Relaxed structures: W(110) on YVO4(110) (zircon structure)

The metal film is strained to fit the substrate, and the learned potential PET-MAD placed it. DFT then relaxed the substrate's upper half and the film's two nearest planes, with the rest of the film rigid.

The substrate's slab alone (48 O, 12 V and 12 Y atoms), relaxed in r2SCAN+rVV10:
72
Lattice="5.9221 0 0 -1.8812 15.961 0 0 0 29.0989" pbc="T T F"
O 2.979 1.452 5.5
O 0.339 3.871 5.501
O 0.378 6.772 5.5
O 3.66 9.192 5.501
O 3.699 12.093 5.5
O 1.059 14.512 5.501
V 2.958 0.002 6.372
V 0.357 5.322 6.372
V 3.678 10.643 6.372
Y 4.62 2.661 6.578
Y 2.019 7.981 6.578
Y -0.582 13.302 6.578
O 4.383 0.364 7.325
O 4.853 4.96 7.323
O 1.782 5.684 7.325
O 2.252 10.28 7.323
O -0.82 11.004 7.325
O -0.35 15.601 7.323
O 0.273 2.24 8.087
O 3.043 3.082 8.085
O 3.594 7.56 8.087
O 0.442 8.402 8.085
O 0.993 12.881 8.087
O 3.763 13.723 8.085
Y 5.92 0 8.95
Y 3.319 5.321 8.95
Y 0.718 10.641 8.95
V 1.659 2.66 9
V 4.98 7.981 9
V 2.379 13.301 9
O 1.87 1.245 9.915
O 1.451 4.075 9.915
O -0.731 6.565 9.915
O 4.772 9.396 9.915
O 2.59 11.886 9.915
O 2.171 14.716 9.915
O 4.831 1.245 10.573
O 4.412 4.075 10.573
O 2.23 6.565 10.573
O 1.811 9.396 10.573
O -0.371 11.886 10.573
O -0.79 14.716 10.573
Y 2.958 0 11.537
V 4.62 2.66 11.488
Y 0.357 5.32 11.537
V 2.019 7.98 11.488
Y 3.678 10.641 11.537
V -0.582 13.301 11.488
O 3.234 2.24 12.401
O 0.082 3.082 12.403
O 0.633 7.56 12.401
O 3.403 8.402 12.403
O 3.954 12.881 12.401
O 0.802 13.723 12.403
O 1.418 0.363 13.157
O 1.89 4.96 13.165
O 4.739 5.684 13.157
O -0.711 10.281 13.165
O 2.138 11.004 13.157
O 2.61 15.601 13.165
Y 1.659 2.661 13.909
Y 4.98 7.981 13.909
Y 2.378 13.301 13.909
V 5.919 0.001 14.114
V 3.318 5.322 14.114
V 0.717 10.642 14.114
O 0.021 1.45 14.987
O 3.301 3.872 14.984
O 3.342 6.77 14.987
O 0.7 9.192 14.984
O 0.741 12.091 14.987
O 4.021 14.512 14.984

The strained film alone (56 W atoms), relaxed in r2SCAN+rVV10:
56
Lattice="5.9221 0 0 -1.8812 15.961 0 0 0 29.0989" pbc="T T F"
W 1.689 0.263 17.225
W 4.65 0.263 17.225
W 0.151 2.543 17.225
W 3.112 2.543 17.225
W 1.575 4.823 17.225
W 4.536 4.823 17.225
W 0.037 7.103 17.225
W 2.998 7.103 17.225
W 1.46 9.383 17.225
W 4.421 9.383 17.225
W -0.078 11.663 17.225
W 2.883 11.663 17.225
W -1.615 13.944 17.225
W 1.346 13.944 17.225
W 0.211 0.263 19.429
W 3.172 0.263 19.429
W 1.634 2.543 19.429
W 4.595 2.543 19.429
W 0.096 4.823 19.429
W 3.057 4.823 19.429
W 1.519 7.103 19.429
W 4.48 7.103 19.429
W -0.018 9.384 19.429
W 2.943 9.384 19.429
W 1.405 11.664 19.429
W 4.366 11.664 19.429
W -0.133 13.944 19.429
W 2.828 13.944 19.429
W 1.692 0.264 21.708
W 4.653 0.264 21.708
W 0.154 2.544 21.708
W 3.115 2.544 21.708
W 1.578 4.824 21.708
W 4.539 4.824 21.708
W 0.04 7.104 21.708
W 3.001 7.104 21.708
W 1.463 9.384 21.708
W 4.424 9.384 21.708
W -0.075 11.665 21.708
W 2.886 11.665 21.708
W -1.612 13.945 21.708
W 1.349 13.945 21.708
W 0.212 0.264 23.943
W 3.173 0.264 23.943
W 1.635 2.544 23.943
W 4.596 2.544 23.943
W 0.097 4.824 23.943
W 3.058 4.824 23.943
W 1.52 7.104 23.943
W 4.481 7.104 23.943
W -0.017 9.384 23.943
W 2.944 9.384 23.943
W 1.406 11.665 23.943
W 4.367 11.665 23.943
W -0.132 13.945 23.943
W 2.829 13.945 23.943
